Relaxed structures: Cd(0001) on ZrSiO4(101) (zircon structure)

The metal film is strained to fit the substrate, and the learned potential PET-MAD placed it. DFT then relaxed the substrate's upper half and the film's two nearest planes, with the rest of the film rigid.

The interface (56 Cd, 64 O, 16 Si and 16 Zr atoms), relaxed in r2SCAN+rVV10:
152
Lattice="2.3219 10.616 0 -11.0952 0 0 0 0 29.1227" pbc="T T F"
O -6.127 -0.001 5.5
O -0.579 -0.001 5.5
O -9.295 3.21 5.5
O -3.747 3.21 5.5
O -7.74 5.307 5.5
O -2.192 5.307 5.5
O -5.36 8.518 5.5
O 0.188 8.518 5.5
Zr -10.287 1.458 5.588
Zr -4.74 1.458 5.588
Zr -6.352 6.766 5.588
Zr -0.805 6.766 5.588
O -6.362 2.661 5.89
O -0.815 2.661 5.89
O -7.975 7.969 5.89
O -2.428 7.969 5.89
Si -8.993 4.612 6.243
Si -3.446 4.612 6.243
Si -5.059 9.92 6.243
Si 0.489 9.92 6.243
O -8.721 0.297 6.271
O -3.173 0.297 6.271
O -4.786 5.605 6.271
O 0.762 5.605 6.271
Si -6.302 2.615 7.475
Si -0.754 2.615 7.475
Si -7.915 7.923 7.475
Si -2.367 7.923 7.475
O -10.52 1.629 7.636
O -4.972 1.629 7.636
O -6.585 6.937 7.636
O -1.037 6.937 7.636
O -8.869 4.519 7.909
O -3.321 4.519 7.909
O -4.934 9.827 7.909
O 0.614 9.827 7.909
O -7.579 2.037 8.271
O -2.031 2.037 8.271
O -6.119 4.005 8.271
O -0.572 4.005 8.271
O -9.192 7.345 8.271
O -3.644 7.345 8.271
O -7.732 9.313 8.271
O -2.184 9.313 8.271
Zr -8.999 0.502 8.592
Zr -3.452 0.502 8.592
Zr -5.064 5.811 8.592
Zr 0.483 5.811 8.592
Zr -7.893 3.79 9.659
Zr -2.345 3.794 9.661
Zr -3.956 9.102 9.654
Zr 1.583 9.107 9.661
O -10.772 0.291 10.021
O -5.216 0.285 10.03
O -9.305 2.244 10.016
O -3.752 2.247 10.021
O -6.832 5.598 10.02
O -1.285 5.597 10.015
O -5.372 7.561 10.012
O 0.182 7.553 10.032
O -9.618 5.049 10.321
O -4.08 5.063 10.332
O -5.681 10.365 10.309
O -0.146 10.367 10.336
O -6.376 2.682 10.655
O -0.833 2.691 10.674
O -8.003 7.987 10.663
O -2.443 7.985 10.675
Si -10.62 1.707 10.796
Si -5.064 1.703 10.802
Si -6.687 7.016 10.785
Si -1.131 7.002 10.806
O -8.165 3.986 11.991
O -2.627 4.016 11.992
Si -9.491 4.955 11.964
Si -3.948 4.986 11.976
O -4.259 9.298 11.991
O 1.307 9.316 12.002
Si -5.574 10.28 11.95
Si -0.019 10.3 11.988
O -10.528 1.656 12.4
O -4.998 1.67 12.409
O -1.067 6.928 12.411
O -6.602 6.971 12.393
O -7.67 1.085 12.678
O -2.078 1.108 12.684
O 0.313 4.345 12.718
O -9.254 6.384 12.68
O -3.748 6.419 12.703
O -1.28 9.625 12.736
O -6.886 9.676 12.681
Zr -6.622 2.846 12.807
Zr -1.125 2.861 12.824
O -5.235 4.377 12.757
Zr -8.295 8.165 12.806
Zr -2.712 8.2 12.805
Cd -9.498 0.837 14.343
Cd -5.575 6.183 14.315
Cd -0.079 6.128 14.444
Cd -4.315 1.942 15.251
Cd -1.157 9.636 15.388
Cd -1.199 0.886 15.629
Cd -2.177 3.985 15.647
Cd -8.1 5.343 15.635
Cd -4.109 9.918 15.576
Cd -10.279 3.237 15.732
Cd -2.605 6.988 15.747
Cd 1.514 8.39 15.68
Cd -6.727 8.577 15.682
Cd -7.229 2.41 15.806
Cd -4.996 6.222 17.256
Cd -5.868 1.024 18.128
Cd -3.895 3.362 18.061
Cd -9.911 4.908 18.126
Cd -8.607 10.113 18.079
Cd -2.919 0.308 18.163
Cd -8.906 1.716 18.177
Cd -0.834 2.54 18.216
Cd -6.819 4.103 18.241
Cd -1.827 5.571 18.237
Cd -7.807 7.114 18.205
Cd 0.231 7.839 18.207
Cd -2.691 8.607 18.24
Cd -5.603 9.315 18.245
Cd -9.322 0.02 20.738
Cd -1.231 0.778 20.738
Cd -4.235 1.537 20.738
Cd -7.239 2.295 20.738
Cd -10.243 3.053 20.738
Cd -2.152 3.811 20.738
Cd -5.157 4.57 20.738
Cd -8.161 5.328 20.738
Cd -0.07 6.086 20.738
Cd -3.074 6.845 20.738
Cd -6.078 7.603 20.738
Cd -9.082 8.361 20.738
Cd -0.991 9.119 20.738
Cd -3.996 9.878 20.738
Cd -2.926 0.273 23.523
Cd -5.931 1.031 23.523
Cd -8.935 1.789 23.523
Cd -0.844 2.548 23.523
Cd -3.848 3.306 23.523
Cd -6.852 4.064 23.523
Cd -9.856 4.822 23.523
Cd -1.765 5.581 23.523
Cd -4.77 6.339 23.523
Cd -7.774 7.097 23.523
Cd 0.317 7.856 23.523
Cd -2.687 8.614 23.523
Cd -5.691 9.372 23.523
Cd -8.695 10.13 23.523

The strained film alone (56 Cd atoms), relaxed in r2SCAN+rVV10:
56
Lattice="2.3219 10.616 0 -11.0952 0 0 0 0 29.1227" pbc="T T F"
Cd -1.273 0.814 15.549
Cd -4.289 1.538 15.535
Cd -0.108 6.13 15.507
Cd -4.072 9.9 15.55
Cd -9.349 0.044 15.556
Cd -7.293 2.336 15.567
Cd -10.288 3.095 15.56
Cd -2.201 3.832 15.561
Cd -5.187 4.54 15.555
Cd -8.208 5.383 15.551
Cd -3.126 6.858 15.589
Cd -6.123 7.573 15.575
Cd -9.115 8.405 15.579
Cd -1.044 9.149 15.555
Cd -2.918 0.269 18.166
Cd -5.928 1.016 18.167
Cd -8.922 1.792 18.168
Cd -0.835 2.554 18.169
Cd -3.847 3.284 18.169
Cd -6.841 4.07 18.166
Cd -9.851 4.831 18.155
Cd -1.757 5.571 18.166
Cd -4.742 6.303 18.169
Cd -7.757 7.096 18.182
Cd 0.326 7.852 18.162
Cd -2.687 8.604 18.162
Cd -5.697 9.361 18.152
Cd -8.691 10.14 18.182
Cd -9.322 0.02 20.738
Cd -1.231 0.778 20.738
Cd -4.235 1.537 20.738
Cd -7.239 2.295 20.738
Cd -10.243 3.053 20.738
Cd -2.152 3.811 20.738
Cd -5.157 4.57 20.738
Cd -8.161 5.328 20.738
Cd -0.07 6.086 20.738
Cd -3.074 6.845 20.738
Cd -6.078 7.603 20.738
Cd -9.082 8.361 20.738
Cd -0.991 9.119 20.738
Cd -3.996 9.878 20.738
Cd -2.926 0.273 23.523
Cd -5.931 1.031 23.523
Cd -8.935 1.789 23.523
Cd -0.844 2.548 23.523
Cd -3.848 3.306 23.523
Cd -6.852 4.064 23.523
Cd -9.856 4.822 23.523
Cd -1.765 5.581 23.523
Cd -4.77 6.339 23.523
Cd -7.774 7.097 23.523
Cd 0.317 7.856 23.523
Cd -2.687 8.614 23.523
Cd -5.691 9.372 23.523
Cd -8.695 10.13 23.523

The substrate's slab alone (64 O, 16 Si and 16 Zr atoms), relaxed in r2SCAN+rVV10:
96
Lattice="2.3219 10.616 0 -11.0952 0 0 0 0 29.1227" pbc="T T F"
O -6.127 -0.001 5.5
O -0.579 -0.001 5.5
O -9.295 3.21 5.5
O -3.747 3.21 5.5
O -7.74 5.307 5.5
O -2.192 5.307 5.5
O -5.36 8.518 5.5
O 0.188 8.518 5.5
Zr -10.287 1.458 5.588
Zr -4.74 1.458 5.588
Zr -6.352 6.766 5.588
Zr -0.805 6.766 5.588
O -6.362 2.661 5.89
O -0.815 2.661 5.89
O -7.975 7.969 5.89
O -2.428 7.969 5.89
Si -8.993 4.612 6.243
Si -3.446 4.612 6.243
Si -5.059 9.92 6.243
Si 0.489 9.92 6.243
O -8.721 0.297 6.271
O -3.173 0.297 6.271
O -4.786 5.605 6.271
O 0.762 5.605 6.271
Si -6.302 2.615 7.475
Si -0.754 2.615 7.475
Si -7.915 7.923 7.475
Si -2.367 7.923 7.475
O -10.52 1.629 7.636
O -4.972 1.629 7.636
O -6.585 6.937 7.636
O -1.037 6.937 7.636
O -8.869 4.519 7.909
O -3.321 4.519 7.909
O -4.934 9.827 7.909
O 0.614 9.827 7.909
O -7.579 2.037 8.271
O -2.031 2.037 8.271
O -6.119 4.005 8.271
O -0.572 4.005 8.271
O -9.192 7.345 8.271
O -3.644 7.345 8.271
O -7.732 9.313 8.271
O -2.184 9.313 8.271
Zr -8.999 0.502 8.592
Zr -3.452 0.502 8.592
Zr -5.064 5.811 8.592
Zr 0.483 5.811 8.592
Zr -7.92 3.815 9.66
Zr -2.373 3.815 9.66
Zr -3.986 9.123 9.66
Zr 1.562 9.123 9.66
O -10.769 0.288 9.989
O -5.221 0.288 9.989
O -9.308 2.258 9.989
O -3.76 2.258 9.989
O -6.834 5.596 9.989
O -1.286 5.596 9.989
O -5.373 7.566 9.989
O 0.175 7.566 9.989
O -9.634 5.085 10.377
O -4.087 5.085 10.377
O -5.699 10.393 10.377
O -0.152 10.393 10.377
O -6.378 2.672 10.63
O -0.831 2.672 10.63
O -7.991 7.98 10.63
O -2.444 7.98 10.63
Si -10.594 1.685 10.777
Si -5.047 1.685 10.777
Si -6.659 6.993 10.777
Si -1.112 6.993 10.777
O -8.172 4.001 12.004
O -2.624 4.001 12.004
O -4.237 9.309 12.004
O 1.31 9.309 12.004
Si -9.507 4.991 12.053
Si -3.959 4.991 12.053
Si -5.572 10.299 12.053
Si -0.024 10.299 12.053
O -10.527 1.635 12.363
O -4.98 1.635 12.363
O -6.593 6.943 12.363
O -1.045 6.943 12.363
Zr -6.601 2.837 12.671
Zr -1.053 2.837 12.671
Zr -8.214 8.145 12.671
Zr -2.666 8.145 12.671
O -7.594 1.086 12.787
O -2.047 1.086 12.787
O -5.215 4.296 12.787
O 0.333 4.296 12.787
O -9.207 6.394 12.787
O -3.659 6.394 12.787
O -6.828 9.604 12.787
O -1.28 9.604 12.787

The strained film alone (56 Cd atoms), relaxed in r2SCAN+rVV10:
56
Lattice="2.3219 10.616 0 -11.0952 0 0 0 0 29.1227" pbc="T T F"
Cd -9.567 0.636 15.472
Cd -1.476 1.394 15.472
Cd -4.481 2.153 15.472
Cd -7.485 2.911 15.472
Cd 0.606 3.669 15.472
Cd -2.398 4.427 15.472
Cd -5.402 5.186 15.472
Cd -8.406 5.944 15.472
Cd -0.315 6.702 15.472
Cd -3.32 7.461 15.472
Cd -6.324 8.219 15.472
Cd 1.767 8.977 15.472
Cd -1.237 9.735 15.472
Cd -4.241 10.494 15.472
Cd -0.112 0.101 18.082
Cd -3.116 0.859 18.082
Cd -6.12 1.618 18.082
Cd -9.125 2.376 18.082
Cd -1.034 3.134 18.082
Cd -4.038 3.893 18.082
Cd -7.042 4.651 18.082
Cd 1.049 5.409 18.082
Cd -1.955 6.167 18.082
Cd -4.96 6.926 18.082
Cd -7.964 7.684 18.082
Cd 0.127 8.442 18.082
Cd -2.877 9.201 18.082
Cd -5.881 9.959 18.082
Cd -9.542 0.627 20.655
Cd -1.451 1.385 20.655
Cd -4.455 2.143 20.655
Cd -7.459 2.901 20.655
Cd 0.632 3.66 20.655
Cd -2.373 4.418 20.655
Cd -5.377 5.176 20.655
Cd -8.381 5.935 20.655
Cd -0.29 6.693 20.655
Cd -3.294 7.451 20.655
Cd -6.298 8.209 20.655
Cd 1.793 8.968 20.655
Cd -1.212 9.726 20.655
Cd -4.216 10.484 20.655
Cd -0.142 0.121 23.44
Cd -3.147 0.879 23.44
Cd -6.151 1.638 23.44
Cd -9.155 2.396 23.44
Cd -1.064 3.154 23.44
Cd -4.068 3.912 23.44
Cd -7.072 4.671 23.44
Cd 1.019 5.429 23.44
Cd -1.986 6.187 23.44
Cd -4.99 6.946 23.44
Cd -7.994 7.704 23.44
Cd 0.097 8.462 23.44
Cd -2.907 9.22 23.44
Cd -5.912 9.979 23.44
